Relaxed point defects in Pt2SeS (P-4m2)

Each is one defect in a periodic cell, named by the atoms that it adds and removes. Nearby atoms may have rearranged, and its site needn't be the most stable one. Unless it was free, the lattice is the bulk crystal's, which may come from another functional.

One Se vacancy (Pt24S12Se11, charge -2), loosely relaxed in r2SCAN:
47
Lattice="3.5798 7.1596 -6.2779 3.5798 7.1596 6.2779 10.7395 0 0" pbc="T T T"
Pt 7.121 5.358 -4.642
Pt 10.769 5.378 -4.642
Pt 3.59 5.553 -4.57
Pt 14.328 8.784 -4.557
Pt 7.146 8.94 -4.64
Pt 10.779 8.953 -4.637
S 3.592 3.636 -3.162
S 14.306 10.689 -3.157
S 7.137 7.152 -3.141
S 10.749 7.159 -3.14
S 14.312 7.161 -3.083
Pt 1.793 3.516 -1.654
Pt 16.11 10.798 -1.654
Pt 8.953 3.51 -1.64
Pt 5.376 3.561 -1.638
Pt 12.524 7.147 -1.611
Pt 5.363 7.156 -1.612
Pt 8.944 7.153 -1.647
Pt 8.945 10.787 -1.648
Pt 12.537 10.75 -1.629
Se 10.743 3.41 0.007
Se 3.574 3.551 -0.01
Se 7.176 3.584 0.005
Se 10.705 7.115 0.01
Se 7.184 7.213 0.006
Se 14.314 7.157 0.004
Se 10.723 10.731 0.004
Se 14.333 10.766 -0.01
Se 7.169 10.908 0.005
Pt 10.672 5.29 1.622
Pt 3.572 5.367 1.617
Pt 7.222 5.415 1.633
Pt 10.674 8.914 1.643
Pt 7.2 9.03 1.623
Pt 14.306 8.951 1.613
S 3.579 3.597 3.132
S 7.177 3.605 3.135
S 3.591 7.162 3.106
S 7.189 7.209 3.145
S 10.735 10.72 3.135
S 14.321 10.721 3.133
S 10.724 7.107 3.155
Pt 5.273 7.192 4.535
Pt 12.658 7.155 4.539
Pt 8.946 7.162 4.688
Se 7.046 7.16 6.266
Se 10.856 7.17 6.263

One Se vacancy (Pt24S12Se11, charge -1, atomic moments summing to 0.9 μB), loosely relaxed in r2SCAN:
47
Lattice="3.5798 7.1596 -6.2779 3.5798 7.1596 6.2779 10.7395 0 0" pbc="T T T"
Pt 7.149 5.36 -4.645
Pt 10.735 5.373 -4.648
Pt 3.584 5.537 -4.621
Pt 14.34 8.792 -4.621
Pt 7.153 8.947 -4.644
Pt 10.739 8.952 -4.643
S 3.586 3.665 -3.171
S 14.316 10.656 -3.169
S 3.581 7.163 -3.113
S 7.155 7.158 -3.14
S 10.741 7.157 -3.141
Pt 1.795 3.561 -1.656
Pt 16.108 10.751 -1.656
Pt 5.373 3.593 -1.647
Pt 8.952 3.55 -1.637
Pt 5.368 7.159 -1.623
Pt 8.949 7.161 -1.631
Pt 12.529 7.15 -1.626
Pt 12.534 10.718 -1.644
Pt 8.947 10.765 -1.639
Se 10.747 3.436 -0.006
Se 3.578 3.573 -0.011
Se 7.167 3.592 0.004
Se 10.729 7.111 0.015
Se 7.17 7.212 0.015
Se 14.317 7.158 0.003
Se 10.737 10.726 0.006
Se 14.326 10.746 -0.012
Se 7.161 10.883 -0.004
Pt 10.71 5.28 1.625
Pt 3.584 5.372 1.63
Pt 7.172 5.413 1.643
Pt 10.714 8.911 1.647
Pt 14.315 8.946 1.627
Pt 7.166 9.035 1.63
S 3.585 3.588 3.134
S 7.163 3.593 3.133
S 3.589 7.161 3.135
S 10.744 10.728 3.134
S 14.318 10.731 3.133
S 10.752 7.105 3.162
S 7.152 7.21 3.16
Pt 5.275 7.177 4.602
Pt 12.645 7.161 4.598
Pt 8.947 7.156 4.676
Se 7.078 7.161 6.272
Se 10.825 7.164 6.268

One Pt vacancy (Pt23S12Se12, charge -1, atomic moments summing to 0.8 μB), relaxed in r2SCAN:
47
Lattice="3.5798 7.1596 -6.2779 3.5798 7.1596 6.2779 10.7395 0 0" pbc="T T T"
Pt 7.136 5.355 -4.651
Pt 10.713 5.375 -4.643
Pt 3.604 5.52 -4.643
Pt 7.168 8.951 -4.645
Pt 10.742 8.953 -4.649
S 3.597 3.67 -3.162
S 10.74 3.593 -3.14
S 7.155 7.153 -3.144
S 10.748 7.155 -3.137
S 14.324 7.219 -3.097
S 14.317 10.698 -3.089
Pt 12.522 3.627 -1.652
Pt 5.372 3.603 -1.641
Pt 8.962 3.595 -1.646
Pt 5.369 7.143 -1.622
Pt 8.951 7.146 -1.637
Pt 12.535 7.109 -1.619
Pt 8.952 10.753 -1.637
Pt 12.531 10.753 -1.617
Pt 16.101 10.815 -1.618
Se 10.74 0.149 -0.028
Se 10.742 3.43 -0.023
Se 3.575 3.589 -0.01
Se 7.168 3.59 -0.004
Se 10.725 7.068 0.011
Se 3.583 7.154 0.003
Se 7.174 7.201 0.008
Se 10.724 10.706 0.013
Se 7.175 10.841 0.012
Se 14.315 10.753 0.008
Pt 10.714 5.225 1.633
Pt 3.605 5.37 1.629
Pt 7.178 5.392 1.624
Pt 10.704 8.884 1.63
Pt 7.188 9.022 1.627
Pt 14.312 8.951 1.634
S 3.577 3.595 3.141
S 7.168 3.591 3.132
S 3.588 7.149 3.133
S 10.728 7.073 3.115
S 7.175 7.188 3.12
S 10.733 10.717 3.125
Pt 8.95 7.141 4.637
Pt 12.548 7.092 4.626
Pt 5.364 7.161 4.627
Se 7.154 7.159 6.276
Se 10.747 7.151 6.269

One interstitial Pt atom (Pt25S12Se12, charge +4), loosely relaxed in r2SCAN:
49
Lattice="3.5798 7.1596 -6.2779 3.5798 7.1596 6.2779 10.7395 0 0" pbc="T T T"
Pt 10.704 5.383 -4.683
Pt 3.581 5.41 -4.619
Pt 7.196 5.408 -4.595
Pt 10.747 8.962 -4.632
Pt 7.379 8.949 -4.531
Pt 14.091 8.963 -4.538
S 3.546 3.63 -3.165
S 10.732 7.139 -3.135
S 7.195 7.171 -3.077
S 14.296 7.162 -3.093
S 14.299 10.744 -3.089
S 7.184 10.75 -3.106
Pt 5.342 3.547 -1.683
Pt 8.934 3.57 -1.67
Pt 12.485 3.849 -1.702
Pt 8.957 7.148 -1.604
Pt 12.521 7.098 -1.611
Pt 5.366 7.233 -1.625
Pt 5.375 10.628 -1.639
Pt 12.529 10.739 -1.609
Pt 8.964 10.888 -1.623
Pt 1.791 1.654 -0.105
Se 7.188 0.046 -0.02
Se 3.588 3.562 -0.031
Se 7.136 3.574 -0.027
Se 10.663 3.611 0.011
Se 3.582 7.142 0.013
Se 7.156 7.189 0.001
Se 10.738 7.151 0.033
Se 14.326 10.72 0.002
Se 7.153 10.773 0.009
Se 10.755 10.78 0.033
Se 10.787 14.251 -0.041
Pt 3.538 5.325 1.636
Pt 7.187 5.377 1.595
Pt 14.391 8.943 1.64
Pt 7.089 8.975 1.643
Pt 10.733 8.963 1.64
Pt 10.744 5.358 1.677
S 7.185 3.621 3.138
S 3.585 7.116 3.08
S 7.217 7.136 3.065
S 10.763 7.174 3.124
S 10.727 10.749 3.127
S 14.292 10.785 3.092
Pt 5.414 6.745 4.493
Pt 8.979 7.247 4.599
Pt 12.552 7.222 4.598
Se 3.574 7.115 6.234

One interstitial Pt atom (Pt25S12Se12, charge +2), relaxed in r2SCAN:
49
Lattice="3.5798 7.1596 -6.2779 3.5798 7.1596 6.2779 10.7395 0 0" pbc="T T T"
Pt 10.701 5.381 -4.684
Pt 3.588 5.397 -4.647
Pt 7.172 5.402 -4.606
Pt 10.721 8.95 -4.638
Pt 7.466 8.944 -4.513
Pt 14.073 8.95 -4.541
S 10.732 7.139 -3.135
S 7.203 7.154 -3.082
S 14.298 7.15 -3.11
S 7.197 10.749 -3.093
S 14.28 10.738 -3.095
Pt 12.514 3.872 -1.771
Pt 5.353 3.545 -1.689
Pt 8.962 3.569 -1.671
Pt 8.96 7.125 -1.603
Pt 12.528 7.104 -1.617
Pt 5.371 7.216 -1.633
Pt 5.368 10.674 -1.634
Pt 8.955 10.817 -1.605
Pt 12.52 10.758 -1.607
Pt 1.837 1.819 -0.016
Se 3.598 3.571 -0.022
Se 7.148 3.559 -0.033
Se 10.714 3.604 0.011
Se 3.584 7.135 0.005
Se 7.157 7.163 -0.001
Se 10.747 7.15 0.028
Se 14.319 10.729 -0.006
Se 7.15 10.755 0.006
Se 10.743 10.764 0.031
Pt 3.556 5.331 1.642
Pt 7.173 5.356 1.596
Pt 14.364 8.939 1.628
Pt 7.105 8.952 1.628
Pt 10.742 8.955 1.641
Pt 10.748 5.36 1.67
S 7.163 3.602 3.146
S 3.577 7.121 3.094
S 7.172 7.117 3.082
S 10.739 7.166 3.128
S 10.743 10.748 3.128
S 7.157 10.776 3.084
S 14.297 10.779 3.076
Pt 5.374 6.891 4.524
Pt 8.947 7.183 4.603
Pt 12.534 7.182 4.603
Se 10.741 7.188 6.25
Se 7.186 7.145 6.26
Se 14.297 7.16 6.255

One interstitial Pt atom (Pt25S12Se12, charge +3, atomic moments summing to 0.9 μB), loosely relaxed in r2SCAN:
49
Lattice="3.5798 7.1596 -6.2779 3.5798 7.1596 6.2779 10.7395 0 0" pbc="T T T"
Pt 10.706 5.384 -4.682
Pt 3.587 5.408 -4.628
Pt 7.181 5.402 -4.597
Pt 10.732 8.958 -4.633
Pt 7.415 8.947 -4.522
Pt 14.089 8.966 -4.532
S 3.556 3.625 -3.178
S 10.733 7.141 -3.133
S 7.2 7.162 -3.079
S 14.3 7.161 -3.098
S 14.29 10.748 -3.089
S 7.186 10.751 -3.1
Pt 5.343 3.553 -1.686
Pt 8.941 3.566 -1.67
Pt 12.493 3.854 -1.732
Pt 8.959 7.14 -1.603
Pt 12.526 7.106 -1.615
Pt 5.371 7.223 -1.628
Pt 5.37 10.657 -1.633
Pt 12.524 10.736 -1.608
Pt 8.957 10.85 -1.616
Pt 1.807 1.719 -0.065
Se 7.18 0.04 -0.023
Se 3.589 3.562 -0.029
Se 7.138 3.565 -0.029
Se 10.68 3.607 0.009
Se 3.584 7.139 0.007
Se 7.158 7.179 0
Se 10.745 7.152 0.028
Se 14.32 10.729 -0.001
Se 7.15 10.771 0.011
Se 10.749 10.775 0.031
Se 10.787 14.27 -0.028
Pt 3.545 5.327 1.634
Pt 7.186 5.368 1.592
Pt 14.374 8.941 1.632
Pt 7.094 8.966 1.635
Pt 10.729 8.959 1.638
Pt 10.754 5.36 1.67
S 7.174 3.616 3.141
S 3.586 7.118 3.083
S 7.202 7.128 3.072
S 10.756 7.17 3.123
S 10.731 10.746 3.128
S 14.289 10.781 3.084
Pt 5.403 6.803 4.507
Pt 8.971 7.211 4.599
Pt 12.548 7.195 4.598
Se 14.306 7.14 6.247

One interstitial Pt atom (Pt25S12Se12, charge +1, atomic moments summing to 0.9 μB), loosely relaxed in r2SCAN:
49
Lattice="3.5798 7.1596 -6.2779 3.5798 7.1596 6.2779 10.7395 0 0" pbc="T T T"
Pt 10.717 5.382 -4.679
Pt 3.605 5.382 -4.65
Pt 7.187 5.376 -4.613
Pt 10.725 8.95 -4.63
Pt 14.069 8.953 -4.552
Pt 7.448 8.945 -4.539
S 7.208 7.146 -3.099
S 10.73 7.136 -3.132
S 14.295 7.143 -3.12
S 14.278 10.75 -3.105
S 7.198 10.762 -3.112
Pt 5.367 3.564 -1.671
Pt 8.948 3.565 -1.663
Pt 12.52 3.861 -1.747
Pt 8.958 7.129 -1.605
Pt 12.529 7.091 -1.62
Pt 5.373 7.197 -1.64
Pt 5.37 10.699 -1.641
Pt 8.954 10.815 -1.612
Pt 12.523 10.758 -1.609
Se 7.158 0.026 -0.019
Pt 1.82 1.805 -0.018
Se 3.606 3.586 -0.016
Se 7.153 3.557 -0.02
Se 10.708 3.61 0.006
Se 3.585 7.151 -0.002
Se 7.157 7.163 -0.003
Se 10.746 7.15 0.018
Se 7.152 10.748 0.001
Se 14.322 10.737 -0.007
Se 10.741 10.756 0.02
Se 10.772 14.292 -0.008
Pt 3.551 5.356 1.629
Pt 7.169 5.357 1.598
Pt 7.125 8.949 1.631
Pt 14.335 8.949 1.63
Pt 10.741 8.951 1.631
Pt 10.724 5.371 1.664
S 7.167 3.606 3.147
S 3.567 7.128 3.103
S 7.178 7.115 3.094
S 10.741 7.173 3.128
S 10.742 10.733 3.13
S 7.171 10.773 3.1
S 14.295 10.785 3.092
Pt 5.372 6.89 4.538
Pt 8.953 7.178 4.61
Pt 12.527 7.186 4.611
Se 14.291 7.152 6.262

Se in place of one Pt atom (Pt23S12Se13, charge +2), loosely relaxed in r2SCAN:
48
Lattice="3.5798 7.1596 -6.2779 3.5798 7.1596 6.2779 10.7395 0 0" pbc="T T T"
Se 14.86 8.947 -4.656
Pt 7.118 8.956 -4.655
Pt 3.56 5.395 -4.638
Pt 7.179 5.379 -4.648
Pt 10.696 5.375 -4.643
Pt 10.677 8.948 -4.642
S 7.16 3.588 -3.142
S 3.563 7.06 -3.076
S 7.155 7.157 -3.129
S 10.704 7.163 -3.139
Pt 5.365 3.583 -1.653
Pt 12.521 3.605 -1.655
Pt 8.933 3.535 -1.629
Pt 5.354 7.141 -1.625
Pt 8.931 7.169 -1.625
Pt 12.504 7.163 -1.636
Pt 12.514 10.745 -1.636
Pt 8.944 10.751 -1.626
Pt 16.098 10.785 -1.618
Se 10.747 3.654 -0.051
Se 7.155 14.246 -0.054
Se 7.126 0.003 0
Se 3.579 3.598 -0.021
Se 7.131 3.566 -0.001
Se 7.142 7.153 0.006
Se 10.72 7.164 0.002
Se 14.295 7.164 0.007
Se 7.153 10.742 0.01
Se 10.733 10.75 0.006
Se 14.297 10.75 0.01
Pt 3.567 5.373 1.629
Pt 7.135 5.359 1.626
Pt 10.753 5.351 1.641
Pt 7.117 8.945 1.635
Pt 10.753 8.955 1.632
Pt 14.313 8.953 1.631
S 3.579 3.599 3.147
S 7.132 3.58 3.135
S 7.146 7.146 3.122
S 10.731 7.163 3.13
S 14.303 7.161 3.125
S 7.157 10.74 3.122
S 14.299 10.741 3.126
S 10.739 3.689 3.202
Pt 5.356 7.131 4.626
Pt 8.935 7.15 4.627
Pt 12.509 7.185 4.641
Se 7.157 7.152 6.261

Se in place of one Pt atom (Pt23S12Se13, charge +1, atomic moments summing to 0.8 μB), relaxed in r2SCAN:
48
Lattice="3.5798 7.1596 -6.2779 3.5798 7.1596 6.2779 10.7395 0 0" pbc="T T T"
Se 14.483 8.953 -4.658
Pt 3.577 5.364 -4.644
Pt 7.164 5.381 -4.648
Pt 10.718 5.378 -4.643
Pt 7.16 8.952 -4.647
Pt 10.723 8.952 -4.641
S 7.153 3.591 -3.143
S 3.564 7.026 -3.064
S 7.156 7.163 -3.138
S 10.723 7.162 -3.137
Pt 12.531 3.603 -1.652
Pt 5.368 3.579 -1.644
Pt 8.937 3.573 -1.644
Pt 5.363 7.138 -1.623
Pt 12.511 7.13 -1.621
Pt 8.936 7.169 -1.632
Pt 8.949 10.742 -1.633
Pt 12.519 10.775 -1.621
Pt 16.107 10.787 -1.619
Se 10.738 3.666 -0.064
Se 7.151 14.236 -0.067
Se 7.142 0.004 -0.001
Se 3.583 3.58 -0.009
Se 7.149 3.573 -0.003
Se 7.154 7.154 0
Se 10.717 7.178 -0.001
Se 14.307 7.153 0.01
Se 7.163 10.728 0.001
Se 10.729 10.752 0.004
Se 14.308 10.755 0.013
Pt 3.588 5.365 1.629
Pt 7.151 5.363 1.627
Pt 10.735 5.382 1.634
Pt 7.145 8.939 1.633
Pt 10.748 8.964 1.63
Pt 14.319 8.95 1.63
S 3.583 3.586 3.139
S 7.151 3.587 3.137
S 7.159 7.149 3.128
S 3.575 7.151 3.123
S 10.725 7.177 3.13
S 7.168 10.73 3.129
S 14.312 10.745 3.125
S 10.734 3.722 3.214
Pt 5.366 7.139 4.627
Pt 12.514 7.141 4.629
Pt 8.94 7.157 4.635
Se 7.16 7.164 6.272

Pt in place of one Se atom (Pt25S12Se11, charge -2), loosely relaxed in r2SCAN:
48
Lattice="3.5798 7.1596 -6.2779 3.5798 7.1596 6.2779 10.7395 0 0" pbc="T T T"
Pt 7.089 5.365 -4.649
Pt 10.78 5.38 -4.638
Pt 7.121 8.938 -4.636
Pt 10.804 8.947 -4.641
Pt 3.611 5.397 -4.484
Pt 14.31 8.929 -4.481
S 7.124 7.147 -3.151
S 10.765 7.163 -3.147
S 14.311 7.16 -3.099
Pt 8.959 3.506 -1.654
Pt 8.942 7.148 -1.681
Pt 8.95 10.783 -1.661
Pt 1.794 3.482 -1.626
Pt 5.382 3.512 -1.614
Pt 5.361 7.146 -1.624
Pt 12.523 7.173 -1.618
Pt 12.537 10.811 -1.604
Pt 16.123 10.835 -1.625
Pt 10.738 0.002 -0.002
Se 3.576 3.54 0.003
Se 10.729 3.484 0.024
Se 7.196 3.554 -0.007
Se 10.691 7.15 -0.026
Se 7.188 7.169 -0.033
Se 14.316 7.158 -0.004
Se 7.193 10.833 0.021
Se 10.71 10.755 -0.009
Se 14.34 10.78 0.004
Pt 3.584 5.364 1.608
Pt 7.26 5.376 1.596
Pt 10.641 5.362 1.609
Pt 10.646 8.945 1.606
Pt 7.236 8.952 1.606
Pt 14.317 8.957 1.604
S 3.573 3.604 3.132
S 7.198 3.606 3.131
S 3.59 7.162 3.093
S 7.243 7.16 3.087
S 10.671 7.154 3.095
S 10.725 10.72 3.13
S 14.338 10.716 3.136
S 10.728 3.654 3.177
S 7.178 10.669 3.168
Pt 12.559 7.148 4.474
Pt 5.36 7.175 4.487
Pt 8.945 7.161 4.66
Se 7.082 7.161 6.255
Se 10.817 7.167 6.252

One Pt vacancy (Pt45S23Se23, charge -2), relaxed in r2SCAN:
91
Lattice="-7.1596 -10.7395 0 -10.7395 3.5798 6.2779 -3.5798 -3.5798 -12.5557" pbc="T T T"
Pt -7.143 -8.945 -10.916
Pt -7.174 -5.372 -10.922
S -10.741 -10.775 -9.399
S -14.32 -10.736 -9.414
S -10.741 -7.211 -9.422
S -7.161 -7.155 -9.408
S -7.152 -3.588 -9.419
S -3.578 -3.536 -9.407
Pt -16.112 -10.746 -7.906
Pt -12.524 -10.68 -7.902
Pt -8.96 -10.661 -7.894
Pt -12.533 -7.163 -7.905
Pt -8.952 -7.174 -7.901
Pt -12.526 -3.576 -7.914
Pt -8.944 -3.599 -7.914
Pt -5.359 -3.646 -7.907
Se -17.902 -10.736 -6.273
Se -14.325 -10.714 -6.269
Se -10.745 -10.718 -6.278
Se -17.911 -7.151 -6.268
Se -10.744 -7.155 -6.274
Se -7.159 -7.164 -6.261
Se -14.325 -7.124 -6.267
Se -10.732 -3.571 -6.283
Se -7.161 -3.578 -6.276
Se -3.577 -3.601 -6.287
Se -14.317 -3.511 -6.278
Pt -3.6 -1.791 -4.665
Pt -17.885 -8.943 -4.633
Pt -14.333 -8.92 -4.635
Pt -10.749 -8.942 -4.638
Pt -7.14 -8.947 -4.614
Pt -10.747 -5.359 -4.649
Pt -7.174 -5.365 -4.639
Pt -14.321 -5.314 -4.648
Pt -10.722 -1.781 -4.646
Pt -7.18 -1.778 -4.648
Pt -14.317 -1.702 -4.65
S -3.58 -3.577 -3.151
S -14.32 -10.727 -3.141
S -10.735 -10.747 -3.148
S -17.907 -7.14 -3.126
S -14.324 -7.117 -3.137
S -10.739 -7.139 -3.136
S -7.161 -7.135 -3.115
S -10.741 -3.569 -3.14
S -7.168 -3.571 -3.142
S -14.324 -3.52 -3.145
S -10.739 -0.004 -3.133
Pt -8.926 -10.792 -1.637
Pt -16.109 -7.133 -1.62
Pt -12.525 -7.141 -1.631
Pt -8.933 -7.103 -1.624
Pt -5.387 -7.113 -1.625
Pt -16.106 -3.572 -1.622
Pt -12.531 -3.561 -1.633
Pt -8.948 -3.596 -1.63
Pt -5.372 -3.599 -1.641
Pt -12.534 -0.056 -1.629
Pt -8.943 -0.005 -1.627
Pt -5.361 -0.012 -1.639
Se -7.155 -10.616 0.018
Se -7.16 -7.288 0.026
Se -14.311 -7.174 0.006
Se -10.733 -7.156 0.003
Se -17.894 -7.149 0.018
Se -14.313 -3.59 0.006
Se -10.741 -3.587 0.004
Se -7.155 -3.65 0.001
Se -3.579 -3.582 -0.005
Se -10.732 -0.012 0.005
Se -7.146 -0.043 0
Se -3.564 -0.015 -0.005
Pt -14.308 -8.98 1.624
Pt -10.76 -8.954 1.63
Pt -7.155 -5.456 1.63
Pt -14.307 -5.384 1.639
Pt -10.757 -5.375 1.639
Pt -14.306 -1.797 1.63
Pt -10.733 -1.794 1.639
Pt -7.156 -1.843 1.629
Pt -10.724 1.789 1.634
S -14.318 -7.185 3.136
S -14.323 -3.582 3.144
S -10.749 -3.582 3.147
S -10.734 0 3.138
S -7.154 -0.034 3.129
S -17.888 -7.178 3.156
Pt -16.118 -7.207 4.649
Pt -12.526 0.018 4.638
Pt -12.538 -3.576 4.655
